Relaxed structures: P21/c MoO2(10-1) on Pnma TaVO5(100)

3 cells of MoO2(10-1) on 2 of TaVO5(100), with [101] along [010]; the film is strained by −0.5% and −4.8% in the plane and +3.6% along its normal. The learned potential PET-MAD placed the film on the substrate, for up to three pairs of terminations. DFT then relaxed up to 6 Å on each side of the interface, with the rest of the substrate held and the rest of the film rigid, and the same atoms of each slab alone.

The interface (30 Mo, 140 O, 16 Ta and 16 V atoms), relaxed in r2SCAN+rVV10:
202
Lattice="5.5396 0 0 0 13.9023 0 0 0 50.4" pbc="T T F"
O 4.163 6.663 7
O 4.163 13.614 7
V 4.144 0.295 8.458
V 4.144 7.246 8.458
O 0.03 1.33 8.685
O 2.696 1.305 8.657
O 0.03 8.281 8.685
O 2.696 8.257 8.657
O 4.145 5.915 9.627
O 4.145 12.866 9.627
Ta 1.382 2.151 9.764
Ta 1.382 9.102 9.764
O 0.051 3.513 10.187
O 2.739 3.493 10.169
O 2.739 10.444 10.169
O 0.051 10.465 10.187
Ta 4.153 4.487 10.922
Ta 4.153 11.439 10.922
O 1.392 1.106 11.267
O 1.392 8.057 11.267
O 2.74 5.681 11.917
O 5.529 5.711 11.926
O 2.74 12.632 11.917
O 5.529 12.662 11.926
V 1.376 6.563 12.235
V 1.376 13.514 12.235
O 4.152 3.55 12.705
O 4.152 10.501 12.705
O 1.385 0.178 13.829
O 1.385 7.129 13.829
V 4.155 3.281 14.414
V 4.155 10.232 14.414
O 0.007 2.395 14.802
O 2.763 2.395 14.802
O 0.007 9.347 14.802
O 2.763 9.347 14.802
O 4.155 4.744 15.298
O 4.155 11.696 15.298
Ta 1.385 1.099 15.558
Ta 1.385 8.05 15.558
O 0 0 16.251
O 2.77 0 16.251
O 0 6.951 16.251
O 2.77 6.951 16.251
Ta 4.155 5.852 16.945
Ta 4.155 12.804 16.945
O 1.385 2.207 17.204
O 1.385 9.158 17.204
O 2.777 4.556 17.7
O 5.533 4.556 17.7
O 2.777 11.507 17.7
O 5.533 11.507 17.7
V 1.385 3.67 18.089
V 1.385 10.622 18.089
O 4.155 6.773 18.673
O 4.155 13.724 18.673
O 1.385 3.298 19.772
O 1.385 10.249 19.772
V 4.155 0.195 20.357
V 4.155 7.146 20.357
O 0.007 1.08 20.745
O 2.763 1.08 20.745
O 0.007 8.031 20.745
O 2.763 8.031 20.745
O 4.155 5.682 21.241
O 4.155 12.634 21.241
Ta 1.385 2.377 21.501
Ta 1.385 9.328 21.501
O 0 3.476 22.194
O 2.77 3.476 22.194
O 0 10.427 22.194
O 2.77 10.427 22.194
Ta 4.155 4.574 22.888
Ta 4.155 11.526 22.888
O 1.385 1.269 23.147
O 1.385 8.22 23.147
O 2.777 5.871 23.643
O 5.533 5.871 23.643
O 2.777 12.822 23.643
O 5.533 12.822 23.643
V 1.385 6.756 24.032
V 1.385 13.707 24.032
O 4.155 3.654 24.617
O 4.155 10.605 24.617
O 1.381 0.147 25.729
O 1.447 7.077 25.724
V 4.041 3.223 26.258
V 4.144 10.191 26.289
O 5.313 9.02 26.46
O 2.589 2.497 26.626
O 2.635 9.477 26.553
O 5.333 2.21 26.682
O 4.248 4.867 26.873
Ta 1.418 8.1 27.391
Ta 1.203 1.019 27.513
O 4.422 11.482 27.474
O 2.856 0.255 28.241
O 0.172 6.891 28.241
O 2.939 7.276 28.176
O 2.051 11.816 28.234
O 5.485 13.77 28.271
Ta 4.195 5.831 28.494
O 2.395 4.719 28.615
O 0.998 9.48 28.659
Ta 3.891 12.748 28.88
O 1.198 2.258 28.968
O 5.319 4.297 29.201
V 1.336 10.962 29.493
V 1.387 3.886 29.597
O 5.438 11.739 30.125
O 2.882 11.809 30.398
O 4.059 5.941 30.494
O 4.129 0.347 30.8
O 2.77 3.025 30.763
O 1.305 0.588 31.125
O 1.288 5.233 31.065
O 4.221 9.409 31.121
O 1.457 9.806 31.056
Mo 2.837 1.552 31.774
Mo 2.855 6.047 32.05
Mo 3.021 10.644 31.996
Mo 5.338 1.163 32.149
Mo 5.294 5.999 32.125
Mo 5.402 10.571 32.1
O 1.253 2.365 32.884
O 1.41 11.686 32.898
O 1.334 7.025 32.991
O 4.079 2.381 33.102
O 4.163 11.767 33.136
O 4.05 7.136 33.172
O 2.711 0.18 33.422
O 2.7 4.759 33.397
O 5.39 4.706 33.517
O 2.721 9.484 33.502
O 5.424 0.057 33.599
O 5.439 9.385 33.639
Mo 1.409 3.653 34.439
Mo 1.478 12.92 34.434
Mo 1.456 8.324 34.493
Mo 3.892 3.697 34.584
Mo 3.913 8.386 34.639
Mo 3.888 13.002 34.593
O 5.44 2.703 35.455
O 5.474 7.352 35.487
O 5.48 11.975 35.469
O 2.597 2.602 35.625
O 2.628 11.862 35.625
O 2.634 7.247 35.652
O 1.28 0.285 35.94
O 1.278 4.927 35.92
O 1.281 9.549 35.969
O 3.98 0.387 36.109
O 3.981 5.018 36.078
O 3.982 9.656 36.143
Mo 0.003 1.418 36.958
Mo 0.003 6.052 36.958
Mo 0.003 10.686 36.958
Mo 2.463 1.342 37.115
Mo 2.463 5.976 37.115
Mo 2.463 10.611 37.115
O 4.021 2.36 37.994
O 4.021 6.994 37.994
O 4.021 11.628 37.994
O 1.195 2.451 38.155
O 1.195 7.085 38.155
O 1.195 11.719 38.155
O 5.4 0.151 38.455
O 5.4 4.785 38.455
O 5.4 9.419 38.455
O 2.547 0.053 38.62
O 2.547 4.687 38.62
O 2.547 9.321 38.62
Mo 4.11 3.655 39.466
Mo 4.11 8.29 39.466
Mo 4.11 12.924 39.466
Mo 1.04 3.705 39.59
Mo 1.04 8.339 39.59
Mo 1.04 12.973 39.59
O 2.62 2.678 40.53
O 2.62 7.312 40.53
O 2.62 11.946 40.53
O 5.295 2.579 40.641
O 5.295 7.213 40.641
O 5.295 11.847 40.641
O 3.96 0.239 41.03
O 3.96 4.873 41.03
O 3.96 9.507 41.03
O 1.153 0.271 41.233
O 1.153 4.905 41.233
O 1.153 9.539 41.233
Mo 2.63 1.433 41.934
Mo 2.63 6.067 41.934
Mo 2.63 10.701 41.934
Mo 5.196 1.384 42.086
Mo 5.196 6.018 42.086
Mo 5.196 10.652 42.086
O 1.171 2.083 43.014
O 1.171 6.717 43.014
O 1.171 11.351 43.014
O 3.845 1.438 43.405
O 3.845 6.072 43.405
O 3.845 10.706 43.405

The strained slab of P21/c MoO2(10-1) alone (30 Mo and 60 O atoms), relaxed in r2SCAN+rVV10:
90
Lattice="5.5396 0 0 0 13.9023 0 0 0 25.92" pbc="T T F"
O 4.232 1.503 6.612
O 4.232 6.138 6.612
O 4.232 10.772 6.612
O 1.343 0.482 7.095
O 1.343 5.116 7.095
O 1.343 9.75 7.095
Mo 2.849 1.352 7.852
Mo 2.849 5.986 7.852
Mo 2.849 10.62 7.852
Mo 5.447 1.29 8.067
Mo 5.447 5.924 8.067
Mo 5.447 10.558 8.067
O 1.365 2.431 8.787
O 1.365 7.065 8.787
O 1.365 11.7 8.787
O 4.089 2.505 8.953
O 4.089 7.139 8.953
O 4.089 11.773 8.953
O 2.757 0.208 9.4
O 2.757 4.843 9.4
O 2.757 9.477 9.4
O 5.433 0.073 9.513
O 5.433 4.707 9.513
O 5.433 9.341 9.513
Mo 1.478 3.674 10.405
Mo 1.478 8.308 10.405
Mo 1.478 12.942 10.405
Mo 3.928 3.71 10.515
Mo 3.928 8.344 10.515
Mo 3.928 12.978 10.515
O 5.494 2.677 11.359
O 5.494 7.311 11.359
O 5.494 11.945 11.359
O 2.65 2.578 11.546
O 2.65 7.212 11.546
O 2.65 11.846 11.546
O 1.308 0.257 11.875
O 1.308 4.891 11.875
O 1.308 9.525 11.875
O 4.011 0.351 12.037
O 4.011 4.985 12.037
O 4.011 9.619 12.037
Mo 0.036 1.398 12.881
Mo 0.036 6.032 12.881
Mo 0.036 10.666 12.881
Mo 2.496 1.322 13.038
Mo 2.496 5.956 13.038
Mo 2.496 10.59 13.038
O 4.054 2.34 13.917
O 4.054 6.974 13.917
O 4.054 11.608 13.917
O 1.228 2.43 14.078
O 1.228 7.065 14.078
O 1.228 11.699 14.078
O 5.433 0.131 14.378
O 5.433 4.765 14.378
O 5.433 9.399 14.378
O 2.58 0.033 14.544
O 2.58 4.667 14.544
O 2.58 9.301 14.544
Mo 4.143 3.635 15.389
Mo 4.143 8.269 15.389
Mo 4.143 12.903 15.389
Mo 1.073 3.685 15.514
Mo 1.073 8.319 15.514
Mo 1.073 12.953 15.514
O 2.653 2.657 16.453
O 2.653 7.292 16.453
O 2.653 11.926 16.453
O 5.328 2.559 16.564
O 5.328 7.193 16.564
O 5.328 11.827 16.564
O 3.992 0.219 16.953
O 3.992 4.853 16.953
O 3.992 9.487 16.953
O 1.186 0.251 17.156
O 1.186 4.885 17.156
O 1.186 9.519 17.156
Mo 2.663 1.413 17.857
Mo 2.663 6.047 17.857
Mo 2.663 10.681 17.857
Mo 5.229 1.364 18.009
Mo 5.229 5.998 18.009
Mo 5.229 10.632 18.009
O 1.204 2.063 18.937
O 1.204 6.697 18.937
O 1.204 11.331 18.937
O 3.878 1.418 19.328
O 3.878 6.052 19.328
O 3.878 10.686 19.328
